Relaxed structures from a DFT study of these cases:
- W on In's site with added H near the interface of amorphous HfO2 on amorphous In3GaZn2O8
- W on In's site near the interface of amorphous HfO2 on amorphous In3GaZn2O8

They can include metastable forms and reference structures, such as a clean host or a free molecule. Learned potentials proposed many of the starting structures, and made any amorphous part.

A periodic cell (Ga10Hf40In29O160WZn20, net moment 1 μB), relaxed in r2SCAN:
260
Lattice="11 0 0 0 11 0 0 0 26.6804" pbc="T T T"
O 4.343 5.726 0.325
In 1.726 9.229 0.263
O 5.066 0.002 0.495
Ga 0.827 4.069 0.736
O 3.486 8.252 0.716
In 9.634 1.808 0.946
O 10.486 5.367 0.903
Zn 5.069 1.87 1.076
O 0.428 7.74 1.118
O 7.003 5.291 1.428
Zn 6.91 7.385 1.411
O 7.401 9.652 1.467
O 8.86 7.333 1.582
In 9.602 9.385 1.794
In 1.881 0.943 1.948
O 0.558 2.584 1.881
O 0.688 10.198 1.88
O 1.937 5.03 1.982
In 4.866 9.511 1.959
In 3.659 6.503 2.108
Zn 7.211 0.409 2.288
In 8.879 5.249 2.344
O 3.566 2.155 2.4
Ga 0.738 6.435 2.422
O 9.213 0.403 2.478
O 6.43 2.28 2.491
Zn 5.908 4.125 2.467
O 5.397 7.608 2.745
O 9.145 3.204 2.864
O 3.122 10.41 2.92
Zn 3.023 3.789 3.282
O 2.119 7.325 3.315
O 4.588 5.027 3.494
O 5.775 10.713 3.552
O 10.521 5.862 3.685
In 1.533 9.248 3.705
Zn 4.226 0.862 3.826
O 10.265 9.088 3.893
Zn 7.696 2.426 3.982
In 10.988 3.409 3.987
O 0.641 1.325 4.275
O 7.898 5.626 4.262
In 9.929 0.128 4.52
In 5.776 6.609 4.657
In 9.245 7.39 4.667
O 1.861 3.919 4.81
O 7.285 8.107 4.936
O 7.995 0.716 4.982
In 6.628 9.968 5.35
O 3.476 1.387 5.475
O 7.101 3.132 5.73
O 3.856 6.936 5.703
O 1.853 9.321 5.768
O 9.936 3.744 5.852
Ga 8.039 4.72 5.9
In 1.501 1.287 6.216
In 2.652 5.266 6.154
O 6.333 5.555 6.402
O 4.736 9.752 6.417
Ga 3.35 8.496 6.53
O 10.661 0.105 6.566
O 9.962 7.881 6.572
Ga 4.208 0.471 6.9
Zn 5.484 3.612 6.906
In 7.627 1.451 6.998
Zn 0.326 9.21 6.967
O 7.507 10.37 7.244
O 5.549 1.607 7.415
O 3.796 4.292 7.527
O 0.875 5.264 7.496
O 8.916 5.27 7.504
W 10.544 4.017 7.691
O 2.664 0.431 7.915
O 0.821 2.514 7.9
Ga 9.141 7.077 7.96
O 9.122 2.443 8.075
Zn 6.246 6.133 8.191
O 2.792 8.096 8.267
In 10.196 0.489 8.582
O 6.308 4.127 8.809
O 7.534 7.534 8.756
O 0.48 9.748 8.883
Zn 1.471 6.805 9.049
In 6.981 9.644 9.088
O 10.452 6.998 9.275
Zn 5.414 1.313 9.416
Zn 2.102 1.971 9.35
In 2.638 9.84 9.506
In 4.291 4.47 9.593
O 4.944 10.393 9.602
O 7.31 1.247 9.652
O 10.107 4.221 9.671
In 7.971 3.377 9.766
O 9.016 10.009 9.76
O 3.983 2.445 9.887
O 5.245 6.46 9.856
O 2.614 5.667 10.223
Ga 10.512 8.804 10.292
O 10.41 1.199 10.491
O 2.29 0.475 10.736
Ga 9.817 5.918 10.762
O 1.308 8.021 10.752
In 7.005 7.051 11.026
O 8.044 5.243 11.119
In 3.736 7.213 11.148
O 1.643 2.977 11.163
O 6.624 9.085 11.163
In 8.493 0.57 11.255
O 9.168 7.656 11.32
In 10.609 3.009 11.599
O 3.516 9.182 11.614
Ga 5.137 10.13 11.582
Zn 0.752 0.376 11.844
O 8.501 2.704 11.752
In 3.56 1.916 11.924
O 4.049 4.091 12.069
In 2.019 4.795 12.106
O 10.845 5.198 12.138
O 10.787 9.7 12.099
O 5.448 0.899 12.22
O 5.395 6.764 12.551
In 1.342 8.369 12.818
Zn 8.055 4.216 12.903
O 8.055 10.695 13.044
O 10.811 1.498 13.148
In 9.119 8.794 13.106
O 2.588 6.595 13.182
Ga 4.974 5.103 13.265
O 2.61 0.996 13.563
O 5.207 9.857 13.675
O 6.396 4.096 13.782
O 1.216 3.922 13.942
O 10.703 7.486 13.858
O 7.72 7.66 14.04
Zn 5.872 8.05 13.996
Hf 6.36 0.427 14.227
Zn 3.381 10.371 14.34
O 9.201 4.582 14.407
Hf 10.972 5.583 14.387
Zn 9.781 0.708 14.688
Hf 1.184 2.023 14.694
O 2.244 8.768 14.692
O 4.31 5.29 15.001
O 5.195 1.933 15.086
O 8.079 0.432 15.401
Hf 3.141 6.989 15.362
O 0.488 10.938 15.372
Zn 8.284 6.71 15.566
O 10.433 2.418 15.661
O 4.9 7.976 15.676
Hf 5.817 3.896 15.768
O 1.485 5.909 15.829
O 2.461 2.388 16.221
O 10 5.951 16.249
O 5.851 10.765 16.176
O 3.112 10.727 16.287
O 7.481 2.803 16.367
Hf 9.254 3.857 16.432
O 6.942 5.454 16.375
Hf 1.366 9.736 16.674
Hf 4.342 1.208 16.851
O 7.649 7.952 17.031
Hf 5.818 8.941 17.206
Hf 7.793 0.92 17.327
O 4.661 3.408 17.341
O 2.51 7.825 17.283
O 10.807 8.291 17.366
O 0.142 4.113 17.585
Hf 0.653 6.42 17.664
O 9.487 10.689 17.656
Hf 2.024 3.32 17.912
O 9.243 2.087 18.237
O 8.627 4.653 18.206
O 5.947 1.277 18.312
Hf 7.077 6.024 18.346
Hf 9.048 8.81 18.33
O 5.314 7.393 18.426
O 4.495 9.908 18.52
O 7.231 10.03 18.518
O 1.295 10.671 18.469
O 3.364 1.879 18.67
O 2.193 5.187 18.71
O 0.896 2.136 19.115
Hf 10.489 0.566 19.229
O 5.98 4.821 19.341
Hf 5.242 3.002 19.443
Hf 10.054 3.682 19.43
Hf 3.606 8.152 19.371
O 10.682 5.875 19.494
O 8.349 7.193 19.48
O 1.49 7.719 19.729
O 10.016 9.486 19.99
Hf 5.907 10.705 20.04
Hf 2.506 0.671 20.089
O 6.835 2.442 20.494
Hf 1.532 5.78 20.641
O 4.523 1.042 20.721
O 9.827 1.944 20.697
O 8.716 4.504 20.72
O 3.628 6.582 20.652
O 2.723 9.705 20.727
O 5.092 9.042 20.906
O 0.639 0.181 20.999
O 0.491 3.994 21.026
O 4.281 3.691 21.128
Hf 9.298 6.348 21.139
Hf 0.708 9.072 21.191
O 7.344 10.666 21.38
O 2.298 1.925 21.707
O 0.107 6.977 21.873
Hf 7.497 3.481 21.991
Hf 0.314 2.141 22.082
O 8.031 7.611 22.081
Hf 4.403 5.493 22.214
O 6.416 5.197 22.377
O 2.263 5.633 22.531
Hf 4.152 2.149 22.647
Hf 3.913 9.127 22.592
Hf 8.217 9.524 22.656
O 1.969 8.556 22.815
O 10.232 9.392 22.786
O 4.191 0.03 23.102
O 8.864 5.366 23.07
O 6.192 2.352 23.235
O 8.91 2.604 23.262
O 4.814 7.359 23.264
O 4.039 4.051 23.615
O 0.603 0.669 23.712
O 0.444 3.252 23.801
Hf 7.263 6.584 23.802
Hf 1.355 6.86 23.829
O 8.626 10.914 24.24
O 7.283 8.646 24.251
O 3.216 1.836 24.547
Hf 9.728 4.202 24.537
Hf 7.53 1.696 24.667
Hf 10.513 10.238 24.689
O 3.76 9.189 24.845
O 6.138 0.18 24.902
O 10.939 5.897 24.904
O 5.762 5.782 24.994
O 2.81 6.296 25.042
O 0.587 8.49 25.233
Hf 4.129 0.114 25.252
Hf 1.174 1.888 25.259
O 8.035 3.511 25.462
O 8.412 6.258 25.481
Hf 3.863 4.3 25.59
Hf 4.494 7.371 25.593
Hf 7.284 9.888 26.068
O 10.847 0.557 26.187
O 10.591 3.109 26.176
O 9.29 9.139 26.211
O 5.297 3.128 26.329
O 2.165 3.505 26.271
Zn 6.758 4.67 26.307
Hf 10.035 7.101 26.357
O 2.383 0.297 26.484
O 6.061 8.271 26.532
O 7.936 0.958 26.619

A periodic cell (Ga10Hf40In29O160WZn20, net moment 1 μB), relaxed in r2SCAN:
260
Lattice="11 0 0 0 11 0 0 0 26.6804" pbc="T T T"
O 4.346 5.742 0.318
In 1.716 9.238 0.26
O 5.066 0.03 0.493
Ga 0.828 4.088 0.726
O 3.483 8.273 0.698
In 9.644 1.806 0.936
O 10.478 5.375 0.91
Zn 5.096 1.893 1.088
O 0.416 7.754 1.116
O 7.02 5.305 1.424
Zn 6.907 7.394 1.412
O 7.4 9.676 1.468
O 8.854 7.344 1.589
In 9.602 9.396 1.796
In 1.909 0.951 1.929
O 0.575 2.584 1.862
In 4.868 9.537 1.948
O 0.691 10.217 1.876
O 1.924 5.046 1.985
In 3.639 6.527 2.083
Zn 7.22 0.427 2.313
O 3.584 2.173 2.408
In 8.882 5.256 2.367
Ga 0.726 6.454 2.43
O 9.218 0.42 2.479
O 6.461 2.309 2.509
Zn 5.927 4.149 2.468
O 5.378 7.636 2.727
O 9.183 3.221 2.909
O 3.128 10.426 2.92
Zn 3.063 3.818 3.288
O 2.111 7.359 3.292
O 4.6 5.065 3.464
O 5.779 10.73 3.556
O 10.509 5.888 3.697
In 1.527 9.275 3.706
Zn 4.228 0.875 3.837
In 0.069 3.396 3.932
O 10.257 9.101 3.89
Zn 7.716 2.467 4.017
O 0.663 1.314 4.276
O 7.867 5.629 4.279
In 9.928 0.14 4.521
In 5.676 6.667 4.646
In 9.225 7.406 4.67
O 1.894 3.946 4.792
O 7.25 8.101 4.933
O 7.996 0.743 4.998
In 6.63 9.974 5.351
O 3.489 1.371 5.5
O 3.76 6.926 5.691
O 7.128 3.158 5.785
O 1.852 9.382 5.773
O 10.183 3.644 5.91
Ga 7.831 4.843 5.953
In 1.517 1.199 6.22
In 2.576 5.249 6.248
O 6.175 5.606 6.408
O 4.736 9.719 6.414
Ga 3.321 8.491 6.537
O 10.658 0.099 6.561
O 9.93 7.928 6.565
Ga 4.221 0.433 6.916
Zn 5.437 3.558 6.939
In 7.631 1.436 7.028
Zn 0.32 9.2 6.969
O 7.501 10.357 7.247
O 5.554 1.581 7.426
O 8.911 5.292 7.384
O 3.775 4.247 7.562
O 0.901 5.328 7.577
W 10.559 3.894 7.66
O 2.68 0.398 7.933
O 0.848 2.46 7.938
Ga 9.141 7.057 7.935
O 9.152 2.395 8.088
Zn 6.197 6.159 8.21
O 2.779 8.081 8.271
In 10.215 0.472 8.596
O 6.313 4.145 8.791
O 7.53 7.514 8.753
O 0.479 9.739 8.887
Zn 1.443 6.724 8.997
In 6.988 9.613 9.089
O 10.415 7.021 9.28
Zn 5.423 1.288 9.437
Zn 2.142 1.947 9.361
In 2.623 9.806 9.525
O 7.318 1.276 9.643
O 10.084 4.271 9.598
In 4.29 4.46 9.612
O 4.959 10.371 9.606
In 7.982 3.4 9.748
O 9.012 10.01 9.768
O 4.006 2.432 9.911
O 5.235 6.458 9.882
O 2.615 5.652 10.238
Ga 10.506 8.788 10.288
O 10.412 1.203 10.507
O 2.298 0.459 10.746
O 1.314 8.001 10.746
Ga 9.811 5.926 10.756
In 6.997 7.047 11.044
O 8.04 5.244 11.116
In 3.709 7.208 11.149
In 8.487 0.582 11.248
O 1.641 2.968 11.16
O 6.635 9.081 11.179
O 9.158 7.654 11.337
In 10.613 3.006 11.615
O 3.517 9.177 11.624
Ga 5.142 10.118 11.587
O 8.512 2.72 11.74
Zn 0.75 0.371 11.845
In 3.565 1.906 11.941
O 4.046 4.077 12.086
In 2.017 4.784 12.11
O 10.837 5.184 12.124
O 10.788 9.693 12.093
O 5.457 0.891 12.219
O 5.379 6.765 12.56
In 1.334 8.361 12.816
Zn 8.054 4.221 12.899
O 8.062 10.712 13.045
In 9.113 8.803 13.106
O 10.811 1.491 13.155
O 2.571 6.585 13.194
Ga 4.97 5.102 13.27
O 2.61 0.991 13.573
O 5.208 9.856 13.68
O 6.397 4.1 13.782
O 1.204 3.913 13.938
O 10.695 7.481 13.856
O 7.715 7.669 14.045
Zn 5.865 8.046 14.002
Hf 6.359 0.426 14.229
Zn 3.38 10.362 14.343
O 9.202 4.579 14.405
Hf 10.97 5.581 14.386
Zn 9.774 0.705 14.687
Hf 1.179 2.015 14.701
O 2.237 8.765 14.692
O 4.308 5.289 15.007
O 5.194 1.935 15.084
O 8.075 0.424 15.407
Hf 3.134 6.986 15.362
O 0.483 10.938 15.376
Zn 8.286 6.715 15.566
O 10.428 2.415 15.665
O 4.892 7.977 15.68
Hf 5.817 3.897 15.768
O 1.483 5.902 15.832
O 2.46 2.392 16.221
O 9.998 5.952 16.247
O 5.845 10.768 16.177
O 3.108 10.729 16.288
O 7.481 2.802 16.366
Hf 9.252 3.858 16.432
O 6.944 5.456 16.373
Hf 1.363 9.736 16.676
Hf 4.339 1.21 16.849
O 7.646 7.955 17.032
Hf 5.815 8.943 17.206
Hf 7.791 0.923 17.329
O 4.662 3.41 17.34
O 2.502 7.825 17.282
O 10.802 8.293 17.366
O 0.139 4.115 17.586
Hf 0.65 6.422 17.663
O 9.486 10.692 17.658
Hf 2.022 3.325 17.912
O 9.241 2.091 18.238
O 8.625 4.656 18.206
O 5.944 1.28 18.312
Hf 7.075 6.028 18.344
Hf 9.045 8.814 18.33
O 5.312 7.396 18.427
O 4.492 9.912 18.519
O 7.229 10.034 18.518
O 1.292 10.673 18.47
O 3.361 1.884 18.668
O 2.191 5.191 18.711
O 0.895 2.14 19.115
Hf 10.488 0.57 19.229
O 5.978 4.825 19.339
Hf 5.24 3.006 19.441
Hf 10.052 3.687 19.43
Hf 3.605 8.157 19.372
O 10.681 5.881 19.494
O 8.346 7.196 19.479
O 1.49 7.725 19.731
O 10.014 9.489 19.992
Hf 5.905 10.711 20.038
Hf 2.504 0.678 20.088
O 6.835 2.448 20.49
Hf 1.531 5.785 20.641
O 3.627 6.586 20.65
O 4.522 1.05 20.718
O 9.825 1.949 20.696
O 8.716 4.512 20.72
O 2.723 9.713 20.728
O 5.091 9.047 20.905
O 0.638 0.187 20.999
O 0.49 3.999 21.025
O 4.281 3.699 21.126
Hf 9.298 6.356 21.138
Hf 0.707 9.078 21.19
O 7.342 10.674 21.378
O 2.297 1.933 21.705
O 0.107 6.984 21.873
Hf 7.495 3.487 21.986
Hf 0.312 2.147 22.079
O 8.031 7.621 22.076
Hf 4.404 5.502 22.212
O 6.417 5.206 22.373
O 2.262 5.641 22.531
Hf 4.152 2.159 22.642
Hf 3.912 9.139 22.591
Hf 8.216 9.534 22.654
O 1.969 8.564 22.816
O 10.232 9.4 22.785
O 4.192 0.043 23.098
O 8.867 5.38 23.068
O 6.192 2.361 23.232
O 8.913 2.614 23.255
O 4.815 7.369 23.26
O 4.042 4.061 23.613
O 0.606 0.678 23.71
O 0.446 3.26 23.798
Hf 7.263 6.595 23.796
Hf 1.353 6.868 23.829
O 7.283 8.656 24.249
O 8.629 10.924 24.235
O 3.218 1.848 24.545
Hf 9.729 4.211 24.531
Hf 7.533 1.706 24.661
Hf 10.515 10.246 24.684
O 3.768 9.204 24.835
O 6.142 0.19 24.899
O 10.939 5.905 24.91
O 5.763 5.793 24.99
O 2.812 6.311 25.039
Hf 4.133 0.128 25.248
O 0.584 8.498 25.23
Hf 1.177 1.9 25.254
O 8.037 3.522 25.453
O 8.407 6.269 25.48
Hf 3.871 4.313 25.588
Hf 4.498 7.386 25.583
Hf 7.287 9.902 26.069
O 10.85 0.567 26.182
O 10.592 3.122 26.174
O 9.29 9.15 26.211
O 5.304 3.145 26.332
O 2.168 3.522 26.265
Zn 6.768 4.688 26.303
Hf 10.027 7.108 26.36
O 2.385 0.307 26.477
O 6.06 8.288 26.534
O 7.942 0.973 26.611

A periodic cell (Ga10Hf40In29O160WZn20, charge +2, net moment 1 μB), relaxed in r2SCAN:
260
Lattice="11 0 0 0 11 0 0 0 26.6804" pbc="T T T"
In 1.712 9.242 0.246
O 4.355 5.759 0.342
O 5.053 0.062 0.521
Ga 0.837 4.092 0.729
O 3.475 8.29 0.725
In 9.668 1.798 0.922
O 10.495 5.39 0.947
Zn 5.081 1.921 1.085
O 0.409 7.78 1.145
O 7.029 5.32 1.435
Zn 6.915 7.405 1.411
O 7.403 9.68 1.476
O 8.858 7.356 1.653
In 9.598 9.413 1.79
In 1.932 0.954 1.89
O 0.59 2.593 1.891
In 4.877 9.55 1.944
O 0.688 10.24 1.876
O 1.931 5.064 1.983
In 3.629 6.557 2.092
Zn 7.203 0.471 2.22
O 3.583 2.18 2.424
Zn 5.898 4.179 2.443
In 8.884 5.254 2.379
Ga 0.711 6.453 2.433
O 9.207 0.441 2.483
O 6.452 2.344 2.51
O 5.379 7.654 2.742
O 3.127 10.438 2.932
O 9.193 3.234 2.961
Zn 3.057 3.84 3.245
O 2.09 7.355 3.33
O 4.594 5.087 3.486
O 5.788 10.761 3.548
O 10.504 5.9 3.721
In 1.513 9.285 3.665
Zn 4.224 0.882 3.848
In 0.084 3.379 3.941
O 10.254 9.135 3.906
Zn 7.694 2.471 4.008
O 0.651 1.295 4.297
O 7.859 5.659 4.29
In 9.897 0.165 4.509
In 5.705 6.692 4.632
In 9.221 7.422 4.635
O 1.897 4 4.761
O 7.984 0.765 5.012
O 7.264 8.135 4.954
In 6.624 10.008 5.337
O 3.489 1.369 5.522
O 3.771 7 5.667
O 7.106 3.174 5.777
O 1.827 9.5 5.755
O 10.231 3.556 5.938
Ga 7.815 4.849 5.948
In 1.53 1.003 6.184
In 2.642 5.296 6.157
O 6.17 5.629 6.406
O 4.733 9.76 6.419
O 9.957 7.867 6.545
Ga 3.302 8.56 6.502
O 10.602 0.095 6.581
Zn 5.418 3.581 6.945
Ga 4.232 0.467 6.96
In 7.614 1.465 7.028
Zn 0.291 9.182 6.969
O 7.494 10.38 7.247
O 5.551 1.621 7.45
O 8.955 5.24 7.351
O 3.754 4.314 7.55
O 0.859 5.255 7.527
W 10.639 3.884 7.668
O 2.662 0.405 7.949
O 0.853 2.513 7.909
Ga 9.146 7.019 7.919
O 9.149 2.423 8.069
Zn 6.183 6.164 8.213
O 2.711 8.111 8.204
In 10.119 0.425 8.603
O 7.545 7.497 8.723
O 6.311 4.147 8.78
O 0.443 9.739 8.874
Zn 1.461 6.785 9.054
In 6.963 9.592 9.07
O 10.434 6.994 9.256
Zn 2.129 1.911 9.381
Zn 5.442 1.294 9.481
O 10.114 4.266 9.516
In 2.606 9.782 9.543
O 7.341 1.286 9.632
In 4.287 4.46 9.619
O 4.957 10.379 9.572
In 7.985 3.399 9.74
O 8.977 9.996 9.777
O 3.996 2.43 9.89
O 5.236 6.451 9.884
O 2.61 5.666 10.22
Ga 10.486 8.792 10.291
O 10.41 1.204 10.48
O 2.291 0.442 10.75
Ga 9.817 5.934 10.749
O 1.295 8.032 10.727
O 1.633 2.963 11.123
O 8.061 5.233 11.074
In 7.004 7.032 11.053
O 6.612 9.055 11.141
In 3.74 7.173 11.208
In 8.485 0.588 11.265
O 9.159 7.651 11.316
O 3.521 9.159 11.571
Ga 5.139 10.107 11.581
O 8.525 2.728 11.721
In 10.626 2.979 11.673
Zn 0.749 0.354 11.853
In 3.568 1.904 11.939
O 4.05 4.085 12.052
In 2.012 4.772 12.094
O 10.837 5.162 12.082
O 10.774 9.684 12.086
O 5.455 0.886 12.177
O 5.409 6.744 12.568
In 1.326 8.349 12.812
Zn 8.05 4.212 12.898
O 8.032 10.684 13.026
O 2.59 6.579 13.141
In 9.112 8.794 13.111
O 10.795 1.452 13.159
Ga 4.969 5.082 13.275
O 2.604 0.98 13.553
O 5.198 9.849 13.65
O 6.392 4.07 13.766
O 10.692 7.453 13.823
O 1.182 3.882 13.895
O 7.718 7.639 14.02
Zn 5.874 8.046 14.013
Hf 6.354 0.416 14.239
O 9.207 4.548 14.389
Hf 10.963 5.559 14.384
Zn 3.378 10.357 14.351
Zn 9.781 0.688 14.734
Hf 1.184 1.987 14.716
O 2.246 8.748 14.664
O 4.304 5.281 14.999
O 5.185 1.922 15.073
O 8.07 0.397 15.403
Hf 3.136 6.987 15.372
O 0.499 10.928 15.372
Zn 8.278 6.712 15.57
O 10.434 2.407 15.665
O 4.895 7.973 15.677
Hf 5.819 3.884 15.768
O 1.479 5.887 15.807
O 2.462 2.393 16.216
O 9.993 5.937 16.231
O 5.833 10.753 16.164
O 3.102 10.721 16.285
O 7.48 2.782 16.352
Hf 9.245 3.847 16.437
O 6.95 5.439 16.369
Hf 1.363 9.722 16.699
Hf 4.338 1.201 16.852
O 7.647 7.949 17.028
Hf 5.816 8.936 17.214
Hf 7.794 0.914 17.333
O 4.673 3.397 17.337
O 2.489 7.817 17.257
O 10.799 8.279 17.365
O 0.137 4.114 17.583
Hf 0.646 6.405 17.653
O 9.491 10.687 17.658
Hf 2.018 3.32 17.915
O 9.239 2.089 18.234
O 8.625 4.651 18.208
O 5.947 1.27 18.31
Hf 7.073 6.02 18.346
Hf 9.046 8.807 18.335
O 5.31 7.388 18.427
O 4.493 9.909 18.52
O 7.229 10.028 18.516
O 1.293 10.667 18.476
O 3.361 1.879 18.667
O 2.189 5.188 18.705
O 0.892 2.137 19.117
Hf 10.485 0.568 19.235
O 5.983 4.814 19.345
Hf 5.242 2.997 19.443
Hf 10.051 3.687 19.434
Hf 3.623 8.157 19.402
O 10.685 5.884 19.493
O 8.341 7.192 19.481
O 1.509 7.729 19.739
O 10.019 9.482 19.993
Hf 5.906 10.709 20.041
Hf 2.505 0.678 20.095
O 6.835 2.431 20.493
Hf 1.536 5.786 20.641
O 4.522 1.046 20.722
O 9.822 1.951 20.698
O 8.721 4.514 20.734
O 3.635 6.571 20.656
O 2.724 9.718 20.747
O 5.083 9.037 20.906
O 0.636 0.19 21.003
O 0.494 3.998 21.026
O 4.295 3.693 21.139
Hf 9.299 6.362 21.139
Hf 0.711 9.077 21.194
O 7.337 10.666 21.385
O 2.301 1.932 21.713
O 0.111 6.985 21.876
Hf 7.493 3.478 21.983
Hf 0.315 2.149 22.075
O 8.028 7.623 22.086
Hf 4.41 5.495 22.221
O 6.425 5.202 22.388
O 2.265 5.637 22.538
Hf 4.155 2.157 22.648
Hf 3.909 9.14 22.601
Hf 8.212 9.533 22.664
O 1.968 8.563 22.831
O 10.228 9.404 22.792
O 4.21 0.041 23.111
O 8.879 5.393 23.089
O 6.197 2.359 23.249
O 8.909 2.616 23.266
O 4.811 7.373 23.276
O 4.045 4.058 23.628
O 0.61 0.676 23.713
O 0.447 3.259 23.806
Hf 7.27 6.593 23.801
Hf 1.356 6.862 23.828
O 7.285 8.652 24.268
O 8.625 10.921 24.262
Hf 9.733 4.212 24.532
O 3.22 1.842 24.553
Hf 7.533 1.715 24.673
Hf 10.52 10.25 24.678
O 6.147 0.193 24.927
O 10.944 5.904 24.933
O 3.755 9.209 24.856
O 5.766 5.802 25.004
O 2.814 6.311 25.058
Hf 1.187 1.909 25.245
O 0.579 8.496 25.241
Hf 4.14 0.131 25.254
O 8.057 3.518 25.481
O 8.405 6.28 25.512
Hf 3.875 4.331 25.598
Hf 4.499 7.392 25.585
Hf 7.299 9.893 26.066
O 10.857 0.576 26.185
O 10.61 3.137 26.196
O 9.3 9.151 26.234
O 2.187 3.511 26.289
Zn 6.788 4.704 26.304
O 5.316 3.173 26.351
Hf 10.036 7.109 26.369
O 2.387 0.305 26.487
O 6.045 8.309 26.559
O 7.936 0.976 26.651
